Relaxed structures from a DFT study of an adatom of Ti on free-standing monolayer SnO

They can include metastable forms and reference structures, such as a clean host or a free molecule. Learned potentials proposed many of the starting structures, and made any amorphous part.

A slab (O50Sn50Ti, charge +2, net moment 2 μB), relaxed in r2SCAN+rVV10:
101
Lattice="18.7767 0 0 0 18.7767 0 0 0 18" pbc="T T F"
Sn 5.652 1.83 7.219
Sn 5.78 16.643 7.184
Sn 1.922 16.944 7.182
Sn 9.389 1.879 7.338
Sn 1.674 13.14 7.305
Sn 5.667 5.754 7.45
Sn 13.159 9.232 7.401
Sn 16.922 9.153 7.35
Sn 1.888 9.258 7.4
Sn 16.893 13.017 7.383
Sn 5.559 13.13 7.383
Sn 13.353 13.151 7.445
Sn 9.485 16.689 7.352
Sn 17.084 16.956 7.43
Sn 1.882 1.877 7.522
Sn 1.997 5.582 7.528
Sn 9.251 5.762 7.47
Sn 5.576 9.561 7.495
Sn 9.384 9.552 7.505
Sn 9.545 13.11 7.457
Sn 16.937 5.331 7.597
Sn 12.991 5.57 7.577
Sn 13.273 17.146 7.678
Sn 13.053 1.969 7.828
O 3.782 16.725 8.138
O 5.716 18.555 8.249
Sn 16.795 1.727 8.385
O 7.485 1.773 8.434
O 5.66 3.698 8.396
O 1.746 11.227 8.392
O 13.337 11.186 8.435
O 7.535 13.108 8.39
O 16.928 15.061 8.381
O 1.473 15.324 8.449
O 9.339 18.642 8.372
O 3.839 1.703 8.54
O 9.254 3.765 8.488
O 16.881 11.118 8.494
O 3.419 13.303 8.505
O 7.585 16.66 8.48
O 14.983 5.491 8.641
O 16.94 7.287 8.567
O 5.665 7.694 8.61
O 9.263 7.707 8.642
O 15.068 9.177 8.554
O 18.762 9.233 8.561
O 11.337 9.409 8.62
O 7.467 9.684 8.642
O 18.685 13.097 8.628
O 5.594 14.904 8.638
O 11.286 16.826 8.6
O 1.904 18.572 8.559
O 2.082 3.726 8.705
O 0.1 5.474 8.697
O 3.915 5.669 8.737
O 11.025 5.722 8.714
O 1.925 7.432 8.707
O 13.101 7.401 8.736
O 3.681 9.446 8.675
O 5.438 11.469 8.74
O 11.623 13.221 8.651
O 9.522 14.858 8.723
O 13.486 15.277 8.706
O 15.432 17.334 8.729
O 11.086 1.86 8.799
O 7.441 5.709 8.76
O 9.569 11.408 8.798
O 15.137 13.128 8.803
O 12.899 3.863 8.944
O 0.243 1.846 8.989
O 12.981 0.011 9.074
O 16.924 3.678 9.165
O 14.734 2.021 9.281
O 18.113 17.3 9.301
Sn 3.944 18.575 9.539
Sn 3.651 15.094 9.619
Sn 7.478 18.643 9.552
Sn 7.44 3.675 9.693
Sn 15.089 11.053 9.747
Sn 18.744 11.126 9.7
Sn 7.536 14.904 9.747
Sn 3.954 3.688 9.776
Sn 0.01 7.41 9.81
Sn 15.054 7.401 9.796
Sn 11.491 11.279 9.801
Sn 3.532 11.369 9.754
Sn 7.491 11.446 9.828
Sn 11.401 15.024 9.841
Sn 15.218 14.97 9.793
Sn 18.693 14.977 9.793
Sn 10.953 3.832 9.919
Sn 3.805 7.569 9.868
Sn 11.177 7.581 9.859
Sn 7.458 7.671 9.851
Sn 10.928 18.699 9.855
Sn 0.226 3.796 10.069
Sn 0.543 0.125 10.239
Sn 14.851 3.992 10.182
O 16.965 0.751 10.316
Ti 16.363 17.827 10.284
Sn 14.043 0.668 10.818

A slab (O50Sn50Ti, net moment 2 μB), relaxed in r2SCAN+rVV10:
101
Lattice="18.7767 0 0 0 18.7767 0 0 0 18" pbc="T T F"
Sn 5.791 16.657 7.245
Sn 1.892 16.92 7.233
Sn 5.677 1.789 7.267
Sn 9.376 1.884 7.349
Sn 5.669 5.737 7.432
Sn 16.965 9.175 7.375
Sn 1.912 9.304 7.428
Sn 13.186 9.252 7.399
Sn 13.307 13.15 7.43
Sn 16.964 13.07 7.406
Sn 1.666 13.213 7.417
Sn 5.537 13.17 7.441
Sn 9.533 16.7 7.394
Sn 1.922 1.84 7.468
Sn 2.035 5.594 7.472
Sn 13.004 5.607 7.538
Sn 9.234 5.768 7.461
Sn 9.339 9.536 7.489
Sn 5.541 9.583 7.496
Sn 9.528 13.073 7.461
Sn 16.982 16.96 7.458
Sn 16.95 5.354 7.562
Sn 13.045 1.981 7.723
Sn 13.243 17.042 7.664
O 3.786 16.721 8.162
Sn 16.801 1.729 8.251
O 5.735 18.544 8.323
O 5.676 3.687 8.392
O 7.52 13.104 8.437
O 16.973 15.026 8.44
O 9.371 18.661 8.382
O 3.866 1.697 8.549
O 7.499 1.767 8.492
O 9.22 3.805 8.463
O 15.103 9.197 8.544
O 11.305 9.392 8.549
O 16.944 11.114 8.496
O 13.313 11.16 8.475
O 1.783 11.251 8.452
O 7.627 16.671 8.509
O 1.928 18.579 8.528
O 2.133 3.737 8.594
O 0.159 5.506 8.615
O 14.982 5.534 8.584
O 16.973 7.298 8.591
O 5.638 7.689 8.56
O 9.222 7.716 8.648
O 0.036 9.232 8.576
O 7.407 9.667 8.634
O 11.513 13.1 8.618
O 15.149 13.086 8.649
O 3.45 13.33 8.586
O 1.513 15.329 8.563
O 3.937 5.663 8.716
O 11.024 5.766 8.654
O 1.979 7.444 8.668
O 13.111 7.439 8.719
O 3.698 9.466 8.718
O 18.721 13.104 8.726
O 9.519 14.834 8.693
O 5.619 14.941 8.689
O 13.34 15.066 8.686
O 11.297 16.785 8.679
O 11.055 1.93 8.754
O 7.414 5.728 8.753
O 9.496 11.337 8.791
O 5.428 11.482 8.752
O 15.202 16.955 8.78
O 12.945 0.065 8.861
O 0.312 1.875 8.873
O 12.892 3.906 8.876
O 14.778 2.094 9.054
O 16.978 3.737 9.07
O 18.102 17.287 9.269
Sn 3.898 18.575 9.564
Sn 7.531 18.633 9.593
Sn 3.938 3.678 9.737
Sn 7.447 3.694 9.694
Sn 15.116 11.109 9.71
Sn 18.758 11.152 9.738
Sn 3.639 15.138 9.678
Sn 0.058 7.39 9.783
Sn 15.072 7.404 9.776
Sn 3.817 7.552 9.845
Sn 11.174 7.586 9.814
Sn 7.416 7.676 9.828
Sn 11.457 11.231 9.777
Sn 3.545 11.385 9.799
Sn 7.476 11.425 9.831
Sn 7.572 14.908 9.761
Sn 11.403 14.947 9.843
Sn 15.159 14.939 9.822
Sn 10.997 3.824 9.891
Sn 18.63 15.112 9.879
Sn 11.019 18.772 9.854
Sn 0.225 3.777 9.961
Ti 16.193 18.093 10.031
Sn 14.839 3.956 10.094
Sn 0.435 0.179 10.232
O 17.109 0.922 10.242
Sn 13.917 0.83 10.767

A slab (O50Sn50Ti, charge +1, net moment 1 μB), relaxed in r2SCAN+rVV10:
101
Lattice="18.7767 0 0 0 18.7767 0 0 0 18" pbc="T T F"
Sn 5.783 16.631 7.24
Sn 1.934 16.905 7.213
Sn 5.639 1.81 7.281
Sn 9.341 1.885 7.353
Sn 16.905 9.147 7.445
Sn 16.887 12.999 7.431
Sn 5.568 13.133 7.417
Sn 1.64 13.164 7.388
Sn 9.471 16.701 7.357
Sn 17.063 16.921 7.36
Sn 1.927 1.853 7.52
Sn 2.011 5.62 7.529
Sn 5.659 5.765 7.467
Sn 9.236 5.751 7.491
Sn 13.176 9.207 7.461
Sn 1.86 9.304 7.452
Sn 9.409 9.533 7.516
Sn 5.576 9.587 7.499
Sn 9.564 13.108 7.457
Sn 13.361 13.144 7.45
Sn 16.946 5.351 7.617
Sn 12.996 5.555 7.598
Sn 13.247 17.134 7.578
Sn 13.045 1.976 7.76
O 3.791 16.671 8.177
Sn 16.815 1.735 8.278
O 5.705 18.532 8.307
O 5.646 3.712 8.414
O 7.558 13.097 8.403
O 16.896 15.042 8.356
O 9.324 18.649 8.373
O 7.456 1.767 8.497
O 9.197 3.777 8.496
O 1.725 11.246 8.488
O 13.33 11.173 8.47
O 3.438 13.285 8.538
O 1.487 15.283 8.494
O 7.59 16.652 8.524
O 11.291 16.811 8.548
O 1.947 18.548 8.543
O 3.852 1.702 8.61
O 5.659 7.726 8.606
O 15.052 9.158 8.649
O 18.75 9.241 8.633
O 7.482 9.685 8.626
O 16.858 11.104 8.57
O 11.616 13.207 8.641
O 13.468 15.255 8.633
O 15.385 17.3 8.623
O 2.113 3.749 8.655
O 0.14 5.514 8.694
O 14.988 5.473 8.652
O 11.012 5.703 8.714
O 16.938 7.281 8.659
O 1.944 7.476 8.724
O 9.262 7.7 8.666
O 11.345 9.383 8.659
O 3.687 9.487 8.679
O 18.648 13.102 8.697
O 5.617 14.882 8.689
O 9.529 14.854 8.716
O 11.042 1.896 8.761
O 3.92 5.703 8.758
O 7.415 5.734 8.784
O 13.097 7.368 8.778
O 9.586 11.39 8.784
O 5.465 11.471 8.769
O 15.117 13.12 8.823
O 12.955 0.046 8.895
O 0.318 1.839 8.95
O 12.892 3.855 8.962
O 14.796 2.043 9.096
O 17.007 3.675 9.086
O 18.122 17.271 9.172
Sn 3.917 18.555 9.586
Sn 7.493 18.63 9.594
Sn 7.419 3.692 9.72
Sn 3.659 15.072 9.663
Sn 3.936 3.709 9.786
Sn 15.063 11.066 9.804
Sn 18.72 11.152 9.777
Sn 11.493 11.279 9.809
Sn 3.549 11.38 9.79
Sn 7.517 11.436 9.826
Sn 7.571 14.887 9.769
Sn 11.429 15.043 9.806
Sn 15.19 15.005 9.766
Sn 18.634 15.086 9.809
Sn 10.985 18.738 9.825
Sn 10.955 3.79 9.931
Sn 15.044 7.347 9.857
Sn 0.034 7.402 9.853
Sn 11.169 7.543 9.88
Sn 3.813 7.603 9.873
Sn 7.448 7.689 9.853
Sn 0.243 3.772 10.021
Sn 0.46 0.088 10.196
O 17.032 0.743 10.177
Sn 14.818 3.903 10.155
Ti 16.171 17.909 10.204
Sn 13.925 0.759 10.787

A slab (O50Sn50Ti, charge +1, net moment 3 μB), relaxed in r2SCAN+rVV10:
101
Lattice="18.7767 0 0 0 18.7767 0 0 0 18" pbc="T T F"
Sn 5.682 1.82 7.218
Sn 5.783 16.673 7.197
Sn 1.882 16.963 7.207
Sn 9.43 1.876 7.345
Sn 16.982 9.181 7.334
Sn 16.988 13.043 7.349
Sn 5.678 5.73 7.429
Sn 9.256 5.778 7.445
Sn 1.929 9.254 7.424
Sn 13.175 9.27 7.352
Sn 1.706 13.175 7.361
Sn 5.522 13.16 7.421
Sn 13.289 13.161 7.395
Sn 9.521 16.69 7.391
Sn 16.975 16.911 7.414
Sn 1.875 1.877 7.493
Sn 2.004 5.562 7.513
Sn 13.014 5.618 7.541
Sn 5.538 9.551 7.508
Sn 9.322 9.553 7.475
Sn 9.499 13.082 7.456
Sn 16.939 5.34 7.586
Sn 13.25 17.049 7.717
Sn 13.067 1.975 7.807
O 3.778 16.766 8.12
O 5.733 18.577 8.271
Sn 16.782 1.71 8.396
O 7.527 1.777 8.431
O 5.695 3.685 8.388
O 1.808 11.229 8.4
O 13.311 11.185 8.422
O 7.494 13.11 8.434
O 17.013 15.01 8.381
O 9.382 18.658 8.394
O 3.856 1.725 8.506
O 9.286 3.789 8.462
O 15.107 9.227 8.492
O 11.303 9.415 8.518
O 16.963 11.128 8.469
O 1.516 15.36 8.519
O 7.612 16.689 8.483
O 1.91 18.619 8.523
O 14.983 5.548 8.621
O 16.965 7.314 8.551
O 5.653 7.656 8.587
O 9.235 7.72 8.623
O 0.043 9.229 8.561
O 7.404 9.661 8.648
O 11.514 13.126 8.604
O 15.158 13.101 8.588
O 3.442 13.338 8.575
O 5.599 14.961 8.643
O 2.09 3.73 8.693
O 0.101 5.471 8.671
O 3.932 5.634 8.705
O 7.453 5.704 8.736
O 11.041 5.777 8.666
O 1.951 7.398 8.705
O 13.118 7.466 8.698
O 3.692 9.417 8.742
O 5.408 11.466 8.738
O 18.76 13.098 8.68
O 9.5 14.841 8.701
O 13.349 15.099 8.711
O 11.276 16.8 8.712
O 11.111 1.889 8.806
O 9.487 11.356 8.792
O 15.265 16.959 8.784
O 0.246 1.881 8.933
O 12.903 3.91 8.879
O 12.983 0.013 9.032
O 16.898 3.715 9.16
O 18.087 17.328 9.217
O 14.711 2.066 9.277
Sn 3.913 18.603 9.526
Sn 3.63 15.162 9.642
Sn 7.502 18.655 9.561
Sn 3.962 3.664 9.749
Sn 7.472 3.68 9.675
Sn 0.005 11.142 9.708
Sn 15.116 11.12 9.664
Sn 7.532 14.924 9.748
Sn 0.027 7.401 9.795
Sn 15.072 7.462 9.757
Sn 11.18 7.623 9.802
Sn 7.44 7.659 9.832
Sn 11.457 11.244 9.756
Sn 3.538 11.369 9.792
Sn 7.461 11.428 9.836
Sn 15.181 14.901 9.796
Sn 18.669 15.043 9.827
Sn 10.99 3.87 9.883
Sn 3.817 7.514 9.869
Sn 11.38 14.932 9.856
Sn 10.961 18.714 9.878
Sn 0.213 3.787 10.041
Ti 16.323 17.976 10.091
Sn 14.864 4.033 10.157
Sn 0.476 0.17 10.255
O 17.09 0.87 10.375
Sn 14.013 0.7 10.803

A slab (O50Sn50Ti, charge +2), relaxed in HSE06:
101
Lattice="18.8887 0 0 0 18.8887 0 0 0 18" pbc="T T F"
Sn 5.816 16.752 7.2
Sn 1.965 17.047 7.185
Sn 5.679 1.871 7.251
Sn 1.677 13.211 7.308
Sn 9.409 1.912 7.36
Sn 5.712 5.831 7.45
Sn 16.996 9.208 7.416
Sn 1.869 9.334 7.413
Sn 16.981 13.098 7.399
Sn 5.625 13.212 7.369
Sn 9.622 13.202 7.449
Sn 9.526 16.823 7.361
Sn 17.207 17.06 7.388
Sn 1.941 1.925 7.534
Sn 2.007 5.662 7.544
Sn 9.313 5.81 7.486
Sn 13.258 9.282 7.454
Sn 5.63 9.643 7.47
Sn 9.478 9.626 7.506
Sn 13.443 13.215 7.455
Sn 13.072 5.61 7.626
Sn 17.036 5.384 7.655
Sn 13.325 17.292 7.676
Sn 13.117 2.011 7.852
O 3.817 16.801 8.144
O 17.031 15.171 8.347
O 5.743 18.664 8.256
Sn 16.905 1.787 8.401
O 5.692 3.771 8.394
O 1.737 11.298 8.406
O 13.439 11.266 8.442
O 7.606 13.185 8.361
O 1.474 15.418 8.424
O 9.364 18.779 8.387
O 7.5 1.806 8.465
O 9.285 3.805 8.5
O 16.954 11.208 8.53
O 3.432 13.375 8.491
O 7.627 16.762 8.496
O 1.957 18.696 8.541
O 3.886 1.738 8.583
O 17.031 7.332 8.627
O 5.725 7.792 8.596
O 9.333 7.781 8.635
O 15.151 9.232 8.639
O 18.843 9.306 8.595
O 3.709 9.528 8.623
O 11.432 9.475 8.65
O 7.544 9.78 8.602
O 18.783 13.182 8.619
O 5.643 14.97 8.633
O 11.332 16.967 8.592
O 2.135 3.798 8.692
O 0.116 5.532 8.724
O 15.069 5.52 8.689
O 3.952 5.771 8.724
O 11.076 5.764 8.738
O 1.927 7.519 8.727
O 5.485 11.549 8.718
O 11.728 13.324 8.66
O 9.592 14.955 8.698
O 13.567 15.448 8.709
O 15.563 17.489 8.662
O 11.132 1.891 8.792
O 7.49 5.783 8.758
O 13.179 7.435 8.785
O 9.665 11.499 8.786
O 15.213 13.257 8.821
O 0.297 1.89 8.979
O 12.958 3.895 8.98
O 13.043 0.045 9.084
O 17.049 3.719 9.211
O 14.825 2.057 9.295
O 18.236 17.428 9.256
Sn 3.969 18.7 9.543
Sn 3.697 15.163 9.601
Sn 7.506 18.767 9.558
Sn 7.47 3.741 9.695
Sn 18.846 11.216 9.71
Sn 3.569 11.442 9.723
Sn 7.6 14.989 9.727
Sn 3.989 3.779 9.772
Sn 0.017 7.473 9.837
Sn 3.842 7.669 9.843
Sn 7.516 7.754 9.827
Sn 15.171 11.149 9.777
Sn 11.566 11.371 9.803
Sn 7.555 11.526 9.794
Sn 11.472 15.146 9.817
Sn 15.311 15.117 9.751
Sn 18.806 15.085 9.755
Sn 10.999 3.863 9.928
Sn 15.135 7.436 9.85
Sn 11.236 7.635 9.873
Sn 10.98 18.844 9.852
Sn 0.254 3.835 10.07
Sn 0.556 0.147 10.203
Sn 14.93 4.014 10.215
Ti 16.492 17.952 10.216
O 17.106 0.757 10.287
Sn 14.128 0.687 10.815

A slab (O50Sn50Ti, charge +1, net moment 3 μB), relaxed in HSE06:
101
Lattice="18.8887 0 0 0 18.8887 0 0 0 18" pbc="T T F"
Sn 5.72 1.849 7.221
Sn 5.819 16.792 7.192
Sn 1.92 17.08 7.179
Sn 17.075 9.242 7.331
Sn 13.26 9.334 7.337
Sn 17.091 13.124 7.328
Sn 1.719 13.24 7.327
Sn 9.478 1.892 7.359
Sn 5.726 5.781 7.396
Sn 9.316 5.819 7.426
Sn 1.929 9.311 7.395
Sn 9.386 9.627 7.433
Sn 5.567 13.248 7.382
Sn 9.556 13.173 7.429
Sn 13.359 13.243 7.375
Sn 9.57 16.815 7.4
Sn 17.067 16.992 7.399
Sn 1.908 1.916 7.479
Sn 2.011 5.612 7.494
Sn 13.089 5.667 7.539
Sn 5.576 9.616 7.456
Sn 17.03 5.392 7.591
Sn 13.31 17.166 7.742
Sn 13.13 1.997 7.832
O 3.807 16.869 8.099
O 17.13 15.096 8.347
O 5.764 18.696 8.265
O 7.564 1.802 8.431
Sn 16.873 1.762 8.41
O 5.739 3.735 8.364
O 1.82 11.292 8.358
O 13.397 11.262 8.384
O 7.539 13.188 8.389
O 9.426 18.785 8.408
O 3.892 1.762 8.504
O 9.34 3.822 8.452
O 17.061 7.367 8.543
O 5.705 7.723 8.536
O 0.037 9.292 8.537
O 15.197 9.292 8.487
O 11.376 9.486 8.478
O 17.059 11.211 8.456
O 15.242 13.199 8.545
O 3.451 13.424 8.534
O 1.522 15.477 8.479
O 7.654 16.797 8.484
O 1.945 18.756 8.472
O 15.063 5.596 8.619
O 11.095 5.834 8.65
O 9.288 7.794 8.571
O 7.451 9.746 8.582
O 11.586 13.21 8.581
O 18.885 13.177 8.641
O 5.635 15.045 8.605
O 2.122 3.787 8.674
O 0.097 5.513 8.653
O 3.969 5.701 8.651
O 7.508 5.759 8.702
O 1.956 7.451 8.682
O 13.193 7.523 8.684
O 3.717 9.473 8.679
O 5.431 11.543 8.678
O 9.552 14.929 8.669
O 13.413 15.209 8.713
O 11.321 16.914 8.722
O 11.173 1.909 8.813
O 9.551 11.435 8.75
O 15.367 17.041 8.76
O 0.264 1.925 8.899
O 12.96 3.953 8.863
O 13.048 0.016 9.073
O 16.988 3.758 9.167
O 18.177 17.457 9.173
O 14.772 2.103 9.307
Sn 3.925 18.736 9.5
Sn 7.515 3.732 9.649
Sn 15.199 11.205 9.629
Sn 3.656 15.248 9.594
Sn 7.535 18.779 9.552
Sn 3.996 3.73 9.715
Sn 15.152 7.521 9.74
Sn 0.011 11.22 9.669
Sn 11.518 11.32 9.713
Sn 3.568 11.433 9.73
Sn 7.572 15.008 9.71
Sn 0.03 7.457 9.767
Sn 3.852 7.578 9.811
Sn 7.491 7.73 9.773
Sn 11.238 7.693 9.761
Sn 7.507 11.5 9.775
Sn 11.432 15.022 9.832
Sn 15.261 14.989 9.76
Sn 18.794 15.138 9.772
Sn 11.048 3.914 9.865
Sn 11.014 18.838 9.886
Sn 0.225 3.828 10.013
Ti 16.414 18.104 10.055
Sn 0.455 0.192 10.204
Sn 14.945 4.082 10.153
O 17.212 0.885 10.343
Sn 14.094 0.728 10.821

A slab (O50Sn50Ti, charge -1, net moment 3 μB), relaxed in r2SCAN+rVV10:
101
Lattice="18.7767 0 0 0 18.7767 0 0 0 18" pbc="T T F"
Sn 2.12 12.898 6.828
Sn 16.944 13.104 6.992
Sn 17.195 16.631 7.006
Sn 1.921 16.843 7.032
Sn 13.11 16.859 7.046
Sn 13.317 1.703 7.101
Sn 16.968 1.886 7.069
Sn 9.565 5.453 7.131
Sn 5.822 9.204 7.105
Sn 1.876 9.341 7.12
Sn 5.697 13.119 7.13
Sn 9.382 1.823 7.151
Sn 1.736 2.003 7.222
Sn 5.477 2.009 7.187
Sn 5.655 5.585 7.157
Sn 13.208 5.61 7.156
Sn 1.722 5.753 7.201
Sn 16.764 5.799 7.19
Sn 9.466 9.358 7.161
Sn 13.018 9.522 7.184
Sn 16.76 9.538 7.163
Sn 9.28 13.295 7.212
Sn 13.008 13.303 7.218
Sn 5.48 17.016 7.176
Sn 9.195 17.031 7.195
O 0.146 12.68 7.578
O 2.329 14.85 7.618
O 15.198 16.725 7.909
O 17.11 18.593 7.981
O 3.917 9.204 8.144
O 11.419 1.709 8.179
O 7.424 1.967 8.237
O 13.32 3.578 8.2
O 16.788 3.849 8.203
O 7.671 5.476 8.208
O 3.679 5.708 8.236
O 9.565 7.341 8.21
O 13.064 7.567 8.233
O 18.677 9.49 8.226
O 5.831 11.084 8.172
O 9.35 11.34 8.245
O 5.543 15.089 8.235
O 11.143 17.017 8.199
O 1.766 0.156 8.331
O 5.461 0.174 8.346
O 15.211 1.682 8.344
O 2.075 11.086 8.34
O 12.958 11.415 8.344
O 16.733 11.408 8.328
O 3.948 12.923 8.336
O 17.053 14.806 8.335
O 13.312 18.596 8.342
O 18.63 1.984 8.413
O 3.605 2.068 8.379
O 9.539 3.59 8.393
O 1.696 3.925 8.407
O 11.434 5.457 8.387
O 18.589 5.812 8.375
O 5.798 7.352 8.398
O 1.794 7.594 8.437
O 16.717 7.691 8.372
O 7.7 9.224 8.389
O 14.84 9.546 8.354
O 7.445 13.203 8.449
O 11.118 13.345 8.415
O 14.829 13.285 8.358
O 9.202 15.202 8.383
O 13.044 15.213 8.411
O 0.232 16.729 8.395
O 3.631 17.025 8.361
O 7.317 17.07 8.396
O 9.288 0.099 8.462
O 5.57 3.853 8.46
O 14.931 5.704 8.472
O 11.194 9.435 8.476
Sn 15.268 18.514 9.239
Sn 0.092 11.455 9.29
Sn 3.583 14.899 9.306
Sn 3.924 11.085 9.42
Sn 15.111 15.113 9.397
Sn 3.588 0.094 9.517
Sn 7.346 0.147 9.53
Sn 11.443 3.564 9.455
Sn 7.551 3.732 9.493
Sn 15.061 3.693 9.474
Sn 3.634 3.901 9.538
Sn 18.599 3.873 9.518
Sn 7.692 7.337 9.468
Sn 11.304 7.448 9.495
Sn 3.795 7.504 9.468
Sn 14.88 7.655 9.527
Sn 18.647 7.709 9.519
Sn 7.543 11.209 9.477
Sn 11.148 11.384 9.537
Sn 14.915 11.438 9.508
Sn 7.315 15.132 9.533
Sn 11.146 15.22 9.52
Sn 11.304 18.749 9.464
Sn 18.722 18.664 9.451
Sn 18.612 15.141 9.868
Ti 16.664 16.957 11.172

A slab (O50Sn50Ti, charge -1, net moment 5 μB), relaxed in r2SCAN+rVV10:
101
Lattice="18.7767 0 0 0 18.7767 0 0 0 18" pbc="T T F"
Sn 17.114 16.684 6.802
Sn 2.076 12.941 6.93
Sn 16.938 1.936 6.988
Sn 16.96 13.041 6.992
Sn 1.981 16.845 6.983
Sn 13.088 16.856 6.99
Sn 13.307 1.711 7.079
Sn 9.41 1.811 7.146
Sn 9.573 5.451 7.109
Sn 5.667 5.562 7.122
Sn 13.206 5.612 7.147
Sn 5.813 9.207 7.079
Sn 1.901 9.335 7.12
Sn 9.458 9.358 7.121
Sn 5.679 13.12 7.118
Sn 1.74 1.988 7.151
Sn 5.512 1.993 7.162
Sn 1.727 5.746 7.166
Sn 16.764 5.805 7.194
Sn 13.03 9.514 7.164
Sn 16.763 9.503 7.181
Sn 9.271 13.295 7.164
Sn 13.04 13.282 7.151
Sn 5.516 17.035 7.178
Sn 9.216 17.028 7.194
O 0.146 12.781 7.803
O 2.248 14.88 7.78
O 15.164 16.731 7.795
O 17.067 18.636 7.792
O 5.815 11.095 8.148
O 11.427 1.71 8.187
O 7.454 1.957 8.227
O 13.306 3.592 8.185
O 16.801 3.863 8.203
O 7.676 5.468 8.181
O 3.686 5.68 8.197
O 9.555 7.352 8.18
O 13.062 7.571 8.226
O 3.927 9.2 8.15
O 18.704 9.464 8.232
O 9.337 11.339 8.198
O 17.037 14.851 8.156
O 5.55 15.093 8.23
O 0.175 16.766 8.152
O 11.159 16.991 8.202
O 1.771 0.128 8.261
O 15.202 1.708 8.296
O 18.62 1.96 8.341
O 3.604 2.056 8.306
O 1.69 3.899 8.339
O 5.797 7.336 8.349
O 7.682 9.227 8.349
O 12.969 11.422 8.311
O 14.904 13.25 8.259
O 11.122 13.331 8.332
O 13.065 15.173 8.343
O 13.312 18.592 8.297
O 5.483 0.184 8.351
O 9.552 3.594 8.373
O 5.584 3.829 8.432
O 11.426 5.473 8.378
O 18.609 5.81 8.359
O 1.82 7.577 8.421
O 16.726 7.683 8.407
O 11.193 9.445 8.43
O 14.838 9.54 8.355
O 2.074 11.076 8.353
O 16.775 11.351 8.369
O 3.934 12.944 8.35
O 7.438 13.202 8.416
O 9.208 15.185 8.361
O 3.667 17.029 8.365
O 7.335 17.067 8.404
O 9.315 0.086 8.462
O 14.928 5.706 8.464
Sn 15.3 18.498 9.161
Sn 0.083 11.36 9.349
Sn 3.652 14.941 9.34
Sn 15.131 15.133 9.315
Sn 18.665 18.672 9.31
Sn 11.446 3.574 9.449
Sn 7.687 7.337 9.432
Sn 3.814 7.474 9.445
Sn 3.933 11.085 9.422
Sn 7.543 11.21 9.443
Sn 3.581 0.115 9.489
Sn 7.375 0.15 9.533
Sn 7.566 3.729 9.473
Sn 15.057 3.678 9.46
Sn 18.615 3.846 9.483
Sn 3.632 3.875 9.487
Sn 11.292 7.461 9.473
Sn 14.868 7.646 9.535
Sn 18.678 7.672 9.523
Sn 11.146 11.395 9.486
Sn 14.911 11.443 9.492
Sn 7.343 15.118 9.521
Sn 11.176 15.178 9.482
Sn 11.342 18.735 9.46
Sn 18.529 15.276 9.648
Ti 16.759 17.054 11.198

A slab (O50Sn50Ti, charge -2, net moment 4 μB), relaxed in r2SCAN+rVV10:
101
Lattice="18.7767 0 0 0 18.7767 0 0 0 18" pbc="T T F"
Sn 12.915 12.905 6.734
Sn 16.866 13.088 6.871
Sn 16.625 16.659 6.873
Sn 13.09 16.838 6.931
Sn 1.685 1.689 7.048
Sn 16.829 1.875 6.992
Sn 5.458 5.439 7.037
Sn 9.371 5.595 7.043
Sn 9.192 9.208 6.991
Sn 13.166 9.354 7.016
Sn 9.31 13.118 7.024
Sn 1.91 16.888 6.958
Sn 5.643 1.824 7.07
Sn 9.571 2.002 7.095
Sn 13.284 1.976 7.118
Sn 1.808 5.588 7.077
Sn 13.298 5.762 7.088
Sn 17.047 5.785 7.108
Sn 5.543 9.352 7.051
Sn 2.003 9.519 7.087
Sn 17.044 9.537 7.074
Sn 2.007 13.315 7.118
Sn 5.73 13.3 7.108
Sn 5.825 17.047 7.115
Sn 9.543 17.009 7.09
O 14.887 12.674 7.476
O 12.704 14.831 7.556
O 18.626 16.75 7.789
O 16.683 18.617 7.884
O 11.104 9.213 8.016
O 3.613 1.72 8.096
O 7.622 1.973 8.138
O 1.702 3.574 8.137
O 17.019 3.857 8.138
O 7.359 5.479 8.102
O 11.33 5.739 8.113
O 5.455 7.331 8.102
O 1.965 7.56 8.133
O 15.127 9.486 8.127
O 9.173 11.075 8.063
O 5.663 11.332 8.123
O 16.777 14.81 8.137
O 9.459 15.072 8.13
O 3.896 17.036 8.13
O 13.233 0.116 8.189
O 9.576 0.168 8.248
O 12.95 11.096 8.233
O 2.076 11.407 8.237
O 17.07 11.405 8.238
O 11.056 12.909 8.214
O 14.797 16.719 8.224
O 18.583 1.683 8.292
O 15.135 2.029 8.272
O 11.424 2.07 8.305
O 5.5 3.592 8.311
O 9.466 3.865 8.338
O 13.296 3.956 8.29
O 3.594 5.445 8.292
O 15.204 5.818 8.257
O 9.215 7.369 8.279
O 13.226 7.604 8.329
O 17.088 7.688 8.281
O 7.306 9.219 8.27
O 0.189 9.543 8.254
O 7.561 13.191 8.346
O 0.204 13.28 8.259
O 3.908 13.34 8.316
O 2.003 15.218 8.281
O 5.822 15.202 8.275
O 11.375 16.988 8.283
O 7.708 17.073 8.313
O 1.724 18.606 8.288
O 5.752 0.115 8.378
O 0.099 5.706 8.391
O 3.831 9.424 8.374
Sn 14.945 11.473 9.199
Sn 11.431 14.887 9.215
Sn 18.5 18.485 9.194
Sn 11.226 7.519 9.347
Sn 11.095 11.083 9.301
Sn 18.65 15.145 9.303
Sn 11.463 0.08 9.42
Sn 7.694 0.154 9.436
Sn 3.587 3.559 9.372
Sn 7.495 3.736 9.387
Sn 18.731 3.675 9.41
Sn 11.397 3.918 9.427
Sn 15.174 3.865 9.407
Sn 7.329 7.34 9.353
Sn 3.72 7.442 9.392
Sn 0.148 7.656 9.432
Sn 15.151 7.704 9.412
Sn 7.463 11.201 9.362
Sn 3.874 11.384 9.428
Sn 0.116 11.452 9.411
Sn 7.697 15.124 9.43
Sn 3.863 15.222 9.421
Sn 15.105 18.558 9.396
Sn 3.711 18.759 9.392
Sn 15.348 15.246 9.798
Ti 17.249 16.938 11.266
